Relaxed structures from a DFT study of an adlayer of CH3O on Pt(111)

They can include metastable forms and reference structures, such as a clean host or a free molecule. Learned potentials proposed many of the starting structures, and made any amorphous part.

A slab (C10H30O10Pt76), relaxed in rev-vdW-DF2 with the first 38 atoms held:
126
Lattice="12.1874 0 0 -6.0937 10.5546 0 0 0 25" pbc="T T F"
Pt 0 0 6
Pt 4.811 0.555 6
Pt 9.622 1.111 6
Pt 2.245 1.667 6
Pt 7.056 2.222 6
Pt -0.321 2.777 6
Pt 4.49 3.333 6
Pt 9.301 3.889 6
Pt 1.924 4.444 6
Pt 6.735 5 6
Pt -0.641 5.555 6
Pt 4.169 6.111 6
Pt -3.207 6.666 6
Pt 1.604 7.222 6
Pt 6.414 7.777 6
Pt -0.962 8.333 6
Pt 3.849 8.888 6
Pt -3.528 9.444 6
Pt 1.283 9.999 6
Pt 3.207 0.37 8.283
Pt 8.018 0.926 8.283
Pt 0.641 1.481 8.283
Pt 5.452 2.037 8.283
Pt 10.263 2.592 8.283
Pt 2.886 3.148 8.283
Pt 7.697 3.703 8.283
Pt 0.321 4.259 8.283
Pt 5.132 4.814 8.283
Pt -2.245 5.37 8.283
Pt 2.566 5.925 8.283
Pt 7.377 6.481 8.283
Pt 0 7.036 8.283
Pt 4.811 7.592 8.283
Pt -2.566 8.147 8.283
Pt 2.245 8.703 8.283
Pt -5.132 9.258 8.283
Pt -0.321 9.814 8.283
Pt 4.49 10.369 8.283
Pt 1.597 0.22 10.537
Pt 6.435 0.732 10.515
Pt 3.84 1.83 10.515
Pt 6.136 3.534 10.521
Pt -1.298 4.046 10.527
Pt 3.537 4.629 10.516
Pt 0.967 5.721 10.531
Pt 3.216 7.376 10.508
Pt -4.184 7.965 10.501
Pt 0.623 8.494 10.489
Pt 2.922 10.175 10.516
Pt 11.213 1.29 10.58
Pt 1.317 2.997 10.647
Pt 8.324 5.155 10.596
Pt -1.608 6.859 10.554
Pt 5.446 9.029 10.597
Pt -1.899 9.65 10.599
Pt 8.653 2.399 10.682
Pt 5.793 6.298 10.655
Pt 4.591 3.267 12.671
Pt -0.73 5.608 12.73
Pt 1.535 7.106 12.685
Pt 1.254 9.97 12.682
Pt -0.374 2.587 12.798
Pt 4.351 6.041 12.836
Pt -3.247 6.673 12.773
Pt 3.949 8.796 12.796
Pt -3.551 9.411 12.777
Pt 6.129 10.469 12.823
Pt 4.811 0.482 12.853
Pt 9.613 0.997 12.942
Pt 2.255 1.575 12.941
Pt 7.103 2.129 12.877
Pt 9.369 3.875 12.942
Pt 2.135 4.355 12.89
Pt -1.036 8.312 12.923
Pt 6.824 4.881 13.017
Pt 6.476 7.74 13
O 0.319 4.206 14.097
O 2.29 8.482 14.172
O 5.795 1.464 14.49
O 3.094 5.446 14.485
O 9.334 0.771 14.911
O 2.585 1.705 14.923
O 9.617 3.972 14.931
O 6.944 8.002 14.939
O -0.815 8.228 14.917
O 6.635 5.036 15.005
H -1.703 5.849 15.311
H 3.636 3.646 15.436
H 8.683 5.796 15.388
H 0.227 10.177 15.354
H 11.264 0.313 15.549
C 0.458 4.23 15.527
H -2.834 8.058 15.502
H -4.375 10.415 15.458
C 6.297 0.697 15.591
C 3.643 4.739 15.602
C -2.577 5.224 15.582
C 2.284 8.304 15.59
H -2.138 9.704 15.589
H 10.785 2.045 15.693
H 7.704 3.357 15.661
C -1.912 8.629 15.714
H 5.114 8.72 15.662
C 1.863 0.895 15.824
H 7.317 1.035 15.833
C 10.426 1.004 15.761
H 1.263 3.536 15.803
H 4.674 5.082 15.754
H 0.704 5.258 15.837
H 5.918 3.276 15.875
C 6.796 3.942 15.882
H 5.426 6.965 15.92
H 2.945 7.466 15.854
C 5.892 7.964 15.87
H 1.248 8.088 15.896
H -0.494 3.914 15.97
H 0.869 1.319 16.055
H 2.635 9.24 16.051
H 5.616 0.87 16.443
H 3.029 4.977 16.488
H -2.53 5.016 16.671
H 10.075 0.826 16.798
H 2.45 0.852 16.762
H -1.62 8.453 16.769
H 6.908 4.377 16.896
H 6.339 8.187 16.86

A slab (C10H30O10Pt76), relaxed in rev-vdW-DF2 with the first 38 atoms held:
126
Lattice="12.1874 0 0 -6.0937 10.5546 0 0 0 25" pbc="T T F"
Pt 0 0 6
Pt 4.811 0.555 6
Pt 9.622 1.111 6
Pt 2.245 1.667 6
Pt 7.056 2.222 6
Pt -0.321 2.777 6
Pt 4.49 3.333 6
Pt 9.301 3.889 6
Pt 1.924 4.444 6
Pt 6.735 5 6
Pt -0.641 5.555 6
Pt 4.169 6.111 6
Pt -3.207 6.666 6
Pt 1.604 7.222 6
Pt 6.414 7.777 6
Pt -0.962 8.333 6
Pt 3.849 8.888 6
Pt -3.528 9.444 6
Pt 1.283 9.999 6
Pt 3.207 0.37 8.283
Pt 8.018 0.926 8.283
Pt 0.641 1.481 8.283
Pt 5.452 2.037 8.283
Pt 10.263 2.592 8.283
Pt 2.886 3.148 8.283
Pt 7.697 3.703 8.283
Pt 0.321 4.259 8.283
Pt 5.132 4.814 8.283
Pt -2.245 5.37 8.283
Pt 2.566 5.925 8.283
Pt 7.377 6.481 8.283
Pt 0 7.036 8.283
Pt 4.811 7.592 8.283
Pt -2.566 8.147 8.283
Pt 2.245 8.703 8.283
Pt -5.132 9.258 8.283
Pt -0.321 9.814 8.283
Pt 4.49 10.369 8.283
Pt 1.601 0.211 10.523
Pt 6.439 0.738 10.521
Pt 3.841 1.824 10.524
Pt 6.141 3.528 10.527
Pt -1.301 4.049 10.523
Pt 3.54 4.622 10.518
Pt 0.971 5.725 10.531
Pt 3.218 7.374 10.503
Pt -4.181 7.964 10.498
Pt 0.629 8.5 10.492
Pt 2.922 10.181 10.511
Pt 11.213 1.299 10.584
Pt 1.318 3.001 10.634
Pt 8.322 5.152 10.592
Pt 5.792 6.293 10.646
Pt -1.603 6.861 10.553
Pt 5.446 9.03 10.586
Pt -1.889 9.65 10.608
Pt 8.657 2.39 10.716
Pt 4.598 3.256 12.68
Pt -0.723 5.607 12.725
Pt 1.542 7.111 12.687
Pt 1.274 9.978 12.686
Pt -0.364 2.605 12.791
Pt 4.35 6.038 12.83
Pt -3.245 6.672 12.767
Pt 3.946 8.801 12.776
Pt -3.539 9.405 12.779
Pt -6.05 10.479 12.8
Pt 4.829 0.477 12.875
Pt 2.281 1.573 12.909
Pt 7.12 2.126 12.914
Pt 9.362 3.893 12.947
Pt 2.137 4.355 12.889
Pt -1.024 8.31 12.931
Pt 9.64 1.025 12.993
Pt 6.814 4.88 13.019
Pt 6.474 7.743 12.976
O 0.315 4.2 14.098
O 2.304 8.47 14.176
O 5.829 1.455 14.522
O 3.092 5.435 14.483
O 9.566 0.525 14.938
O 2.33 1.687 14.918
O 9.591 4.059 14.929
O 6.927 7.97 14.917
O -0.761 8.191 14.921
O 6.596 5.065 15.004
H 0.612 0.56 15.338
H -1.713 5.924 15.31
H 8.666 5.902 15.333
H 3.741 3.64 15.379
H 0.291 10.159 15.352
C 0.407 4.189 15.533
H -2.779 8.111 15.523
H -3.95 10.231 15.497
C 1.678 0.667 15.634
C 6.38 0.678 15.594
H 11.152 1.703 15.639
C 3.635 4.718 15.596
C -2.607 5.32 15.56
C 2.316 8.272 15.591
H 5.219 8.994 15.578
H 7.694 3.425 15.695
H -1.971 9.697 15.72
H 7.413 1 15.792
H 1.173 3.452 15.813
H 4.619 5.145 15.829
H 2.949 7.407 15.831
C 5.857 8.121 15.816
C -1.818 8.603 15.761
C 10.157 1.329 15.932
H 5.912 3.296 15.889
H -0.573 3.903 15.933
C 6.769 3.989 15.897
H 0.683 5.201 15.868
H 5.226 7.214 15.858
H 1.278 8.086 15.91
H 2.712 9.187 16.055
H 9.535 2.204 16.19
H 5.747 0.853 16.482
H 2.95 4.847 16.451
H 1.719 0.942 16.708
H -2.599 5.128 16.654
H 10.28 0.689 16.829
H -1.53 8.331 16.796
H 6.306 8.274 16.818
H 6.857 4.44 16.906

A slab (C10H30O10Pt76), relaxed in rev-vdW-DF2 with the first 38 atoms held:
126
Lattice="12.1874 0 0 -6.0937 10.5546 0 0 0 25" pbc="T T F"
Pt 0 0 6
Pt 4.811 0.555 6
Pt 9.622 1.111 6
Pt 2.245 1.667 6
Pt 7.056 2.222 6
Pt -0.321 2.777 6
Pt 4.49 3.333 6
Pt 9.301 3.889 6
Pt 1.924 4.444 6
Pt 6.735 5 6
Pt -0.641 5.555 6
Pt 4.169 6.111 6
Pt -3.207 6.666 6
Pt 1.604 7.222 6
Pt 6.414 7.777 6
Pt -0.962 8.333 6
Pt 3.849 8.888 6
Pt -3.528 9.444 6
Pt 1.283 9.999 6
Pt 3.207 0.37 8.283
Pt 8.018 0.926 8.283
Pt 0.641 1.481 8.283
Pt 5.452 2.037 8.283
Pt 10.263 2.592 8.283
Pt 2.886 3.148 8.283
Pt 7.697 3.703 8.283
Pt 0.321 4.259 8.283
Pt 5.132 4.814 8.283
Pt -2.245 5.37 8.283
Pt 2.566 5.925 8.283
Pt 7.377 6.481 8.283
Pt 0 7.036 8.283
Pt 4.811 7.592 8.283
Pt -2.566 8.147 8.283
Pt 2.245 8.703 8.283
Pt -5.132 9.258 8.283
Pt -0.321 9.814 8.283
Pt 4.49 10.369 8.283
Pt 1.602 0.196 10.536
Pt 6.44 0.725 10.527
Pt 3.844 1.838 10.518
Pt 1.275 2.932 10.524
Pt 6.11 3.533 10.534
Pt -1.304 4.059 10.52
Pt 3.527 4.635 10.546
Pt 0.971 5.742 10.517
Pt 3.23 7.388 10.518
Pt -4.183 7.963 10.502
Pt 0.633 8.499 10.503
Pt 2.925 10.187 10.519
Pt 11.204 1.296 10.588
Pt 8.316 5.162 10.584
Pt -1.601 6.86 10.559
Pt 5.449 9.029 10.607
Pt -1.896 9.65 10.6
Pt 8.64 2.414 10.668
Pt 5.777 6.29 10.68
Pt 4.523 3.318 12.726
Pt 2.03 4.395 12.729
Pt -0.698 5.61 12.739
Pt 1.575 7.112 12.721
Pt 1.255 9.997 12.698
Pt 4.796 0.497 12.844
Pt -0.341 2.641 12.787
Pt -3.243 6.681 12.765
Pt 3.949 8.849 12.801
Pt -3.549 9.426 12.786
Pt -6.053 10.504 12.828
Pt 9.613 1.062 12.932
Pt 2.256 1.62 12.9
Pt 7.077 2.17 12.857
Pt 9.367 3.909 12.929
Pt 4.244 6.048 12.933
Pt -1.028 8.317 12.92
Pt 6.785 4.927 12.983
Pt 6.456 7.764 12.994
O 0.407 4.255 14.146
O 2.256 8.627 14.156
O 5.742 1.509 14.462
O 9.329 0.926 14.905
O 2.554 1.809 14.886
O 9.685 3.977 14.907
O 3.649 6.154 14.851
O 7.027 7.957 14.908
O -0.809 8.238 14.913
O 6.756 5.053 14.975
H -1.631 5.846 15.309
H 3.76 4.113 15.356
H 8.753 5.786 15.402
H 0.117 10.238 15.378
H -4.314 10.476 15.411
H 11.219 0.328 15.541
H -2.823 8.013 15.497
C 6.212 0.762 15.59
H 10.894 2.1 15.621
H 7.729 3.289 15.554
C 0.62 4.319 15.561
C -2.502 5.215 15.578
C 2.227 8.603 15.592
H -2.167 9.672 15.607
C 10.446 1.097 15.736
H 5.163 7.392 15.672
C -1.915 8.602 15.717
C 1.886 0.957 15.787
H 7.236 1.083 15.837
H 5.942 3.319 15.801
H 1.456 3.65 15.809
C 6.863 3.923 15.809
C 3.884 5.128 15.787
H 0.86 5.36 15.83
H 2.936 7.837 15.93
C 6.054 7.991 15.924
H 1.201 8.346 15.898
H 2.512 9.602 15.947
H 0.88 1.336 16.042
H -0.299 3.995 16.068
H 5.733 9.028 16.142
H 4.89 5.214 16.218
H 5.527 0.974 16.43
H 3.139 5.252 16.596
H 2.492 0.925 16.714
H -2.445 4.987 16.663
H 10.097 0.992 16.784
H 7.02 4.315 16.835
H 6.518 7.561 16.833
H -1.617 8.419 16.769

A slab (C11H33O11Pt76), relaxed in rev-vdW-DF2 with the first 38 atoms held:
131
Lattice="12.1874 0 0 -6.0937 10.5546 0 0 0 25" pbc="T T F"
Pt 0 0 6
Pt 4.811 0.555 6
Pt 9.622 1.111 6
Pt 2.245 1.667 6
Pt 7.056 2.222 6
Pt -0.321 2.777 6
Pt 4.49 3.333 6
Pt 9.301 3.889 6
Pt 1.924 4.444 6
Pt 6.735 5 6
Pt -0.641 5.555 6
Pt 4.169 6.111 6
Pt -3.207 6.666 6
Pt 1.604 7.222 6
Pt 6.414 7.777 6
Pt -0.962 8.333 6
Pt 3.849 8.888 6
Pt -3.528 9.444 6
Pt 1.283 9.999 6
Pt 3.207 0.37 8.283
Pt 8.018 0.926 8.283
Pt 0.641 1.481 8.283
Pt 5.452 2.037 8.283
Pt 10.263 2.592 8.283
Pt 2.886 3.148 8.283
Pt 7.697 3.703 8.283
Pt 0.321 4.259 8.283
Pt 5.132 4.814 8.283
Pt -2.245 5.37 8.283
Pt 2.566 5.925 8.283
Pt 7.377 6.481 8.283
Pt 0 7.036 8.283
Pt 4.811 7.592 8.283
Pt -2.566 8.147 8.283
Pt 2.245 8.703 8.283
Pt -5.132 9.258 8.283
Pt -0.321 9.814 8.283
Pt 4.49 10.369 8.283
Pt 1.613 0.18 10.506
Pt 11.227 1.305 10.539
Pt 1.298 2.953 10.487
Pt -1.299 4.081 10.502
Pt 0.99 5.76 10.515
Pt -1.594 6.88 10.547
Pt 3.228 7.377 10.496
Pt -4.186 7.96 10.501
Pt 0.64 8.537 10.523
Pt 2.891 10.195 10.513
Pt 6.419 0.753 10.65
Pt 3.846 1.82 10.581
Pt 6.142 3.496 10.577
Pt 3.556 4.609 10.551
Pt 8.318 5.159 10.586
Pt 5.441 9.021 10.56
Pt -1.879 9.637 10.598
Pt 8.677 2.385 10.67
Pt 5.789 6.273 10.659
Pt -0.324 2.702 12.726
Pt 2.039 4.4 12.73
Pt -0.671 5.655 12.705
Pt 1.581 7.16 12.718
Pt 3.932 8.857 12.73
Pt -6.045 10.492 12.749
Pt 4.568 3.318 12.781
Pt -3.231 6.729 12.765
Pt -3.523 9.441 12.771
Pt 1.246 10.07 12.785
Pt 9.694 1.104 12.9
Pt 2.217 1.632 12.854
Pt 9.383 3.977 12.887
Pt 4.207 6.072 12.89
Pt -1.013 8.401 12.946
Pt 4.793 0.637 12.977
Pt 7.155 2.243 12.994
Pt 6.783 5.002 13.005
Pt 6.445 7.764 12.981
O 0.371 4.306 14.162
O 2.233 8.699 14.163
O 10.192 0.523 14.785
O 1.78 1.792 14.817
O 3.688 6.265 14.819
O 9.566 4.207 14.869
O 6.222 4.873 14.919
O 6.909 7.993 14.923
O -0.718 8.098 14.909
O 4.656 0.646 14.967
O 7.311 2.316 14.97
H -3.174 6.223 14.992
H -1.418 5.916 15.099
H 0.752 0.016 15.189
H 2.898 4.372 15.183
H -0.592 1.945 15.381
C -2.403 5.493 15.362
H 5.333 2.565 15.469
H -3.576 10.517 15.507
H 6.602 0.466 15.628
C 1.621 0.603 15.551
H 8.386 0.648 15.563
H 3.549 2.293 15.58
C 0.421 4.348 15.593
H -2.717 8.24 15.568
C 2.186 8.613 15.596
H 5.306 9.145 15.632
C 10.647 1.492 15.709
C 4.54 1.836 15.716
C 3.526 5.148 15.655
C 7.442 1.17 15.767
H 5.135 7.371 15.831
C 5.858 8.207 15.838
H 9.908 2.295 15.864
H 1.172 3.625 15.938
H 4.487 4.686 15.913
H 0.683 5.37 15.908
H 2.486 7.597 15.876
C -1.677 8.439 15.887
H 1.156 8.819 15.914
H -0.562 4.066 15.988
H 2.899 9.342 16.006
H 7.798 4.231 16.109
C 6.978 4.965 16.09
H -1.601 9.503 16.164
H 7.357 5.99 16.252
H -2.495 5.462 16.466
H 1.435 0.888 16.606
H 3.025 5.499 16.579
H 10.819 0.963 16.667
H 4.657 1.544 16.78
H 7.442 1.525 16.818
H -1.46 7.817 16.778
H 6.325 8.278 16.84
H 6.284 4.723 16.922

A slab (C11H33O11Pt76), relaxed in rev-vdW-DF2 with the first 38 atoms held:
131
Lattice="12.1874 0 0 -6.0937 10.5546 0 0 0 25" pbc="T T F"
Pt 0 0 6
Pt 4.811 0.555 6
Pt 9.622 1.111 6
Pt 2.245 1.667 6
Pt 7.056 2.222 6
Pt -0.321 2.777 6
Pt 4.49 3.333 6
Pt 9.301 3.889 6
Pt 1.924 4.444 6
Pt 6.735 5 6
Pt -0.641 5.555 6
Pt 4.169 6.111 6
Pt -3.207 6.666 6
Pt 1.604 7.222 6
Pt 6.414 7.777 6
Pt -0.962 8.333 6
Pt 3.849 8.888 6
Pt -3.528 9.444 6
Pt 1.283 9.999 6
Pt 3.207 0.37 8.283
Pt 8.018 0.926 8.283
Pt 0.641 1.481 8.283
Pt 5.452 2.037 8.283
Pt 10.263 2.592 8.283
Pt 2.886 3.148 8.283
Pt 7.697 3.703 8.283
Pt 0.321 4.259 8.283
Pt 5.132 4.814 8.283
Pt -2.245 5.37 8.283
Pt 2.566 5.925 8.283
Pt 7.377 6.481 8.283
Pt 0 7.036 8.283
Pt 4.811 7.592 8.283
Pt -2.566 8.147 8.283
Pt 2.245 8.703 8.283
Pt -5.132 9.258 8.283
Pt -0.321 9.814 8.283
Pt 4.49 10.369 8.283
Pt 1.61 0.204 10.508
Pt 11.239 1.302 10.524
Pt -1.294 4.067 10.511
Pt 3.578 4.598 10.53
Pt 0.986 5.735 10.524
Pt -1.597 6.868 10.537
Pt 3.217 7.361 10.485
Pt -4.184 7.96 10.488
Pt 0.631 8.523 10.5
Pt 2.891 10.178 10.511
Pt 6.412 0.747 10.629
Pt 3.848 1.805 10.593
Pt 1.346 3.023 10.604
Pt 6.167 3.498 10.59
Pt 8.324 5.146 10.595
Pt 5.801 6.276 10.624
Pt 5.438 9.019 10.555
Pt -1.885 9.62 10.592
Pt 8.688 2.369 10.672
Pt -0.35 2.645 12.728
Pt -0.709 5.649 12.703
Pt -3.228 6.704 12.75
Pt 1.54 7.147 12.669
Pt 3.939 8.791 12.725
Pt 6.139 10.472 12.747
Pt 4.631 3.263 12.761
Pt 4.362 6.057 12.804
Pt -3.527 9.419 12.763
Pt 1.246 10.019 12.76
Pt 9.691 1.037 12.89
Pt 2.216 1.595 12.899
Pt 9.385 3.931 12.907
Pt 2.162 4.383 12.894
Pt 6.481 7.749 12.943
Pt 4.79 0.584 12.973
Pt 7.166 2.16 12.998
Pt -1.021 8.375 12.956
Pt 6.839 4.903 13.057
O 0.319 4.285 14.081
O 2.302 8.553 14.157
O 3.088 5.508 14.478
O 10.244 0.444 14.764
O 1.79 1.744 14.863
O 9.506 4.122 14.897
O -0.681 8.03 14.912
O 6.939 8.007 14.882
O 4.604 0.425 14.951
O 7.297 2.109 14.979
O 6.419 5.267 14.989
H -1.643 5.923 15.146
H 0.684 0.008 15.211
H 4.424 4.096 15.233
H -3.435 6.062 15.184
H -0.644 1.929 15.438
C -2.573 5.41 15.447
H 6.617 0.199 15.514
H 8.401 0.425 15.493
C 0.373 4.354 15.513
H -3.65 10.425 15.527
C 1.577 0.552 15.581
C 3.655 4.801 15.574
H -2.675 8.182 15.582
C 2.327 8.337 15.572
H 5.234 9.004 15.584
C 7.44 0.911 15.707
C 10.605 1.424 15.718
H 3.577 2.06 15.708
H 5.376 2.225 15.657
C 4.535 1.531 15.816
H 9.821 2.19 15.842
H 0.703 5.364 15.805
H 5.243 7.212 15.785
H 2.74 7.338 15.764
C 5.87 8.121 15.787
H 1.071 3.58 15.858
H -0.625 4.14 15.908
C -1.631 8.314 15.918
H 1.29 8.395 15.937
H 7.672 3.926 15.99
H 2.959 9.108 16.035
H 2.866 4.259 16.115
C 6.836 4.622 16.157
H 4.124 5.535 16.251
H -1.518 9.343 16.294
H 1.404 0.832 16.64
H 6.005 4.048 16.614
H -2.566 5.298 16.551
H 10.758 0.894 16.679
H -1.441 7.606 16.749
H 4.61 1.127 16.847
H 7.413 1.199 16.778
H 6.319 8.229 16.795
H 7.153 5.406 16.876

A slab (C11H33O11Pt76), relaxed in rev-vdW-DF2 with the first 38 atoms held:
131
Lattice="12.1874 0 0 -6.0937 10.5546 0 0 0 25" pbc="T T F"
Pt 0 0 6
Pt 4.811 0.555 6
Pt 9.622 1.111 6
Pt 2.245 1.667 6
Pt 7.056 2.222 6
Pt -0.321 2.777 6
Pt 4.49 3.333 6
Pt 9.301 3.889 6
Pt 1.924 4.444 6
Pt 6.735 5 6
Pt -0.641 5.555 6
Pt 4.169 6.111 6
Pt -3.207 6.666 6
Pt 1.604 7.222 6
Pt 6.414 7.777 6
Pt -0.962 8.333 6
Pt 3.849 8.888 6
Pt -3.528 9.444 6
Pt 1.283 9.999 6
Pt 3.207 0.37 8.283
Pt 8.018 0.926 8.283
Pt 0.641 1.481 8.283
Pt 5.452 2.037 8.283
Pt 10.263 2.592 8.283
Pt 2.886 3.148 8.283
Pt 7.697 3.703 8.283
Pt 0.321 4.259 8.283
Pt 5.132 4.814 8.283
Pt -2.245 5.37 8.283
Pt 2.566 5.925 8.283
Pt 7.377 6.481 8.283
Pt 0 7.036 8.283
Pt 4.811 7.592 8.283
Pt -2.566 8.147 8.283
Pt 2.245 8.703 8.283
Pt -5.132 9.258 8.283
Pt -0.321 9.814 8.283
Pt 4.49 10.369 8.283
Pt 1.616 0.187 10.503
Pt 11.225 1.309 10.533
Pt 1.3 2.957 10.491
Pt -1.299 4.082 10.507
Pt 0.99 5.76 10.521
Pt 3.232 7.373 10.496
Pt -4.178 7.961 10.489
Pt 0.641 8.534 10.518
Pt 2.89 10.195 10.513
Pt 6.411 0.757 10.641
Pt 3.85 1.824 10.588
Pt 6.144 3.51 10.611
Pt 3.555 4.607 10.553
Pt 8.32 5.154 10.587
Pt 5.8 6.271 10.643
Pt -1.585 6.872 10.551
Pt 5.442 9.025 10.556
Pt -1.878 9.631 10.59
Pt 8.674 2.386 10.672
Pt -0.326 2.704 12.727
Pt 2.041 4.412 12.74
Pt -0.674 5.651 12.724
Pt -3.226 6.718 12.746
Pt 1.586 7.155 12.719
Pt 3.939 8.856 12.73
Pt -6.041 10.509 12.743
Pt 4.568 3.321 12.807
Pt -3.516 9.445 12.759
Pt 1.244 10.052 12.772
Pt 9.693 1.099 12.9
Pt 2.223 1.653 12.856
Pt 9.382 3.965 12.899
Pt 4.226 6.082 12.856
Pt 6.456 7.77 12.927
Pt -1.01 8.389 12.947
Pt 4.786 0.628 12.976
Pt 7.142 2.208 12.993
Pt 6.798 4.948 13.059
O 0.37 4.343 14.17
O 2.259 8.647 14.162
O 10.211 0.515 14.782
O 1.771 1.834 14.815
O 3.89 6.194 14.819
O 6.994 8.097 14.835
O 9.559 4.16 14.882
O -0.709 8.087 14.912
O 4.573 0.517 14.956
O 7.263 2.197 14.97
O 6.59 5.353 15.017
H -1.575 5.953 15.128
H -3.368 6.103 15.145
H 0.653 0.11 15.154
H 4.6 4.313 15.329
H 2.829 4.465 15.292
H -0.676 2.017 15.422
C -2.511 5.449 15.422
H 8.365 0.525 15.509
C 1.544 0.65 15.537
C 3.764 4.995 15.536
H -2.72 8.198 15.541
H -3.686 10.517 15.499
H 6.581 0.305 15.551
H 3.555 2.197 15.64
H 5.357 2.319 15.647
C 0.426 4.428 15.598
C 2.243 8.496 15.591
C 7.408 1.017 15.723
C 10.591 1.493 15.729
H 5.363 9.111 15.669
C 4.497 1.646 15.792
H 5.345 7.321 15.834
H 2.614 7.489 15.82
C 5.995 8.213 15.818
H 9.802 2.247 15.886
H 0.71 5.454 15.887
C -1.687 8.371 15.892
H 1.206 8.626 15.93
H 1.16 3.696 15.96
H 7.79 3.968 16.025
H -0.561 4.176 16.003
H 2.916 9.249 16.024
C 6.947 4.659 16.174
H -1.611 9.415 16.235
H -2.519 5.347 16.527
H 1.354 0.934 16.591
H 6.1 4.077 16.587
H 3.769 5.245 16.617
H 10.785 0.958 16.68
H -1.489 7.696 16.748
H 4.524 1.264 16.833
H 7.392 1.327 16.788
H 6.521 8.298 16.79
H 7.234 5.426 16.923

A slab (C11H33O11Pt76), relaxed in rev-vdW-DF2 with the first 38 atoms held:
131
Lattice="12.1874 0 0 -6.0937 10.5546 0 0 0 25" pbc="T T F"
Pt 0 0 6
Pt 4.811 0.555 6
Pt 9.622 1.111 6
Pt 2.245 1.667 6
Pt 7.056 2.222 6
Pt -0.321 2.777 6
Pt 4.49 3.333 6
Pt 9.301 3.889 6
Pt 1.924 4.444 6
Pt 6.735 5 6
Pt -0.641 5.555 6
Pt 4.169 6.111 6
Pt -3.207 6.666 6
Pt 1.604 7.222 6
Pt 6.414 7.777 6
Pt -0.962 8.333 6
Pt 3.849 8.888 6
Pt -3.528 9.444 6
Pt 1.283 9.999 6
Pt 3.207 0.37 8.283
Pt 8.018 0.926 8.283
Pt 0.641 1.481 8.283
Pt 5.452 2.037 8.283
Pt 10.263 2.592 8.283
Pt 2.886 3.148 8.283
Pt 7.697 3.703 8.283
Pt 0.321 4.259 8.283
Pt 5.132 4.814 8.283
Pt -2.245 5.37 8.283
Pt 2.566 5.925 8.283
Pt 7.377 6.481 8.283
Pt 0 7.036 8.283
Pt 4.811 7.592 8.283
Pt -2.566 8.147 8.283
Pt 2.245 8.703 8.283
Pt -5.132 9.258 8.283
Pt -0.321 9.814 8.283
Pt 4.49 10.369 8.283
Pt 1.616 0.2 10.502
Pt 11.225 1.329 10.539
Pt 1.302 2.968 10.498
Pt -1.303 4.09 10.511
Pt 0.981 5.746 10.502
Pt -4.17 7.966 10.486
Pt 5.461 9.04 10.511
Pt 2.888 10.206 10.502
Pt 6.391 0.779 10.581
Pt 3.844 1.836 10.586
Pt 6.143 3.522 10.618
Pt 3.555 4.624 10.552
Pt 8.321 5.158 10.581
Pt 5.796 6.286 10.624
Pt -1.578 6.873 10.563
Pt 3.207 7.378 10.555
Pt 0.647 8.505 10.576
Pt -1.871 9.631 10.577
Pt 8.674 2.39 10.672
Pt -0.33 2.72 12.739
Pt 2.042 4.459 12.727
Pt -0.648 5.667 12.723
Pt -3.231 6.724 12.739
Pt 3.848 8.901 12.738
Pt -3.525 9.463 12.741
Pt -6.073 10.518 12.727
Pt 2.226 1.674 12.847
Pt 4.558 3.334 12.807
Pt 1.621 7.293 12.845
Pt 1.306 10.007 12.761
Pt 4.809 0.624 12.94
Pt 9.687 1.097 12.919
Pt 9.374 3.961 12.891
Pt 4.23 6.13 12.864
Pt 6.415 7.809 12.889
Pt 7.139 2.168 12.973
Pt 6.789 4.949 13.027
Pt -1.025 8.404 12.981
O 0.352 4.32 14.152
O 10.23 0.473 14.78
O 1.796 1.857 14.803
O 4.148 6.199 14.835
O 1.601 7.007 14.8
O 6.988 8.146 14.787
O 4.564 0.493 14.919
O 9.55 4.135 14.873
O 7.336 2.053 14.95
O 6.667 5.38 14.979
O -0.889 8.14 14.956
H 0.625 0.17 15.141
H -3.379 6.073 15.145
H 4.37 4.172 15.204
H -1.583 5.927 15.157
H 2.706 4.805 15.336
H 2.959 8.509 15.33
H 6.531 0.184 15.44
H 8.334 0.286 15.425
C -2.525 5.418 15.43
C 1.53 0.683 15.526
H -0.746 1.99 15.531
C 3.764 5.045 15.516
H -2.937 8.226 15.463
H -3.722 10.526 15.492
C 7.403 0.83 15.647
H 3.596 2.184 15.639
H 5.403 2.252 15.65
C 0.371 4.344 15.587
C 2.026 8.02 15.674
H 5.349 9.123 15.654
C 10.519 1.439 15.768
C 4.523 1.604 15.779
C 6.047 8.282 15.825
H 1.231 8.772 15.801
H 9.699 2.167 15.885
H 1.138 3.634 15.926
H 0.6 5.372 15.905
H 5.461 7.356 15.95
C -1.926 8.402 15.873
H 7.718 3.874 15.976
H -0.612 4.027 15.95
C 6.894 4.593 16.108
H -1.874 9.44 16.239
H 5.994 4.029 16.412
H -2.551 5.303 16.533
H 1.345 0.976 16.58
H 3.918 5.222 16.6
H 10.662 0.889 16.72
H 7.393 1.087 16.726
H 2.23 7.541 16.652
H -1.771 7.718 16.73
H 6.628 8.476 16.749
H 4.537 1.2 16.812
H 7.154 5.297 16.926
